Relaxed structures from a DFT study of the aqueous cleavage of the Si-O bond of SiF3-OB(OH)2 (a cluster model of borosilicate glass) by F⁻; 3 further explicit waters

They can include metastable forms and fragments. Learned potentials proposed many of the starting structures.

The reactants' complex (1 B, 4 F, 8 H, 6 O and 1 Si atoms, charge -1, singlet), relaxed in B3LYP-D4 in a continuum of water:
20
pbc="F F F"
O 0.473 -0.572 0.291
B 0.001 -0.157 1.493
O -1.279 -0.138 1.927
O 0.964 0.316 2.412
Si 2.549 0.416 2.341
F 3.256 -0.981 2.089
F 3.1 0.969 3.718
F 3.066 1.399 1.21
F -1.103 -1.448 -1.462
O -3.063 -1.032 0.142
O 1.33 1.414 -1.675
O -0.654 0.307 -3.327
H -1.438 0.87 -3.399
H -1.96 -0.458 1.271
H -3.617 -0.314 -0.202
H -2.382 -1.209 -0.57
H -0.189 -0.94 -0.385
H 0.653 1.113 -2.323
H 1.179 0.823 -0.914
H -0.886 -0.377 -2.637

The products' complex (1 B, 4 F, 8 H, 6 O and 1 Si atoms, charge -1, singlet), relaxed in B3LYP-D4 in a continuum of water:
20
pbc="F F F"
O -0.28 -2.353 -1.627
B -1.229 -1.851 -0.776
O -2.243 -2.653 -0.311
O -1.17 -0.538 -0.393
Si 2.412 0.738 -1.022
F 3.248 1.877 -0.104
F 1.63 -0.433 -2.023
F 3.564 -0.378 -0.693
F 2.636 1.655 -2.361
O -2.422 0.598 1.671
O 1.077 0.904 -0.069
O -0.062 1.925 2.199
H 0.424 -1.699 -1.822
H -2.184 -3.566 -0.633
H -2.628 0.019 2.421
H -1.764 -0.24 0.348
H 0.452 1.656 1.399
H 0.291 0.346 -0.287
H -0.138 2.889 2.139
H -1.615 1.103 1.945

An intermediate (1 B, 4 F, 8 H, 6 O and 1 Si atoms, charge -1, singlet), relaxed in B3LYP-D4 in a continuum of water:
20
pbc="F F F"
O -0.998 0.617 3.059
B -0.17 0.236 2.031
O 1.089 -0.178 2.348
O -0.562 0.256 0.71
Si -1.853 0.632 -0.233
F -2.812 1.146 1.073
F -1.984 2.113 -0.899
F -2.967 -0.5 -0.593
F -0.962 0.135 -1.623
O 2.419 -0.868 0.087
O 0.378 -2.322 -1.174
O 1.681 1.174 -1.708
H -1.862 0.901 2.713
H 1.611 -0.435 1.539
H 2.302 -0.075 -0.484
H -0.119 -1.526 -1.443
H 0.621 -2.758 -2.005
H 1.789 -1.507 -0.316
H 0.747 0.888 -1.738
H 1.651 2.072 -1.345

An intermediate (1 B, 4 F, 8 H, 6 O and 1 Si atoms, charge -1, singlet), relaxed in B3LYP-D4 in a continuum of water:
20
pbc="F F F"
O -1.681 0.476 2.296
B -0.675 -0.327 1.799
O -0.756 -1.66 2.166
O 0.332 0.111 1.011
Si 0.713 1.563 0.163
F 0.941 2.905 -0.843
F 1.753 0.662 -0.86
F -0.408 2.484 1.076
F 1.983 1.991 1.172
O 1.418 -2.03 -1.096
O -1.191 -1.377 -1.504
O -0.742 1.138 -1.025
H -1.517 1.395 2.009
H -0.041 -2.182 1.774
H 1.89 -2.312 -1.894
H -0.934 0.157 -1.214
H -0.706 1.604 -1.875
H -1.739 -1.765 -0.804
H 1.645 -1.08 -0.985
H -0.284 -1.754 -1.367

An intermediate (1 B, 4 F, 8 H, 6 O and 1 Si atoms, charge -1, singlet), relaxed in B3LYP-D4 in a continuum of water:
20
pbc="F F F"
O -1.574 0.003 -2.479
B -1.472 0.681 -1.309
O -2.383 1.625 -0.917
O -0.408 0.428 -0.448
Si 1.326 -0.587 -0.795
F 1.944 0.484 0.347
F 1.615 0.529 -2.017
F 2.792 -1.377 -0.976
F 0.827 -1.609 0.488
O 0.451 -1.558 -1.932
O 0.358 -0.795 3.043
O -0.644 1.477 1.921
H -0.849 -0.683 -2.501
H -3.11 1.732 -1.548
H 1.193 -0.702 3.527
H 0.612 -1.144 2.162
H 0.105 -2.371 -1.539
H -0.258 0.739 2.458
H -0.467 0.892 0.453
H -0.056 2.235 2.063

A reactant or product on its own (1 B, 3 F, 2 H, 3 O and 1 Si atoms, singlet), relaxed in B3LYP-D4 in a continuum of water:
10
pbc="F F F"
O -0.459 -1.882 -1.323
B -0.449 -0.943 -0.343
O -1.244 -1.026 0.756
O 0.401 0.158 -0.443
Si 0.747 1.443 0.429
F -0.499 2.4 0.629
F 1.29 1.078 1.87
F 1.872 2.278 -0.303
H 0.159 -1.699 -2.048
H -1.817 -1.808 0.776
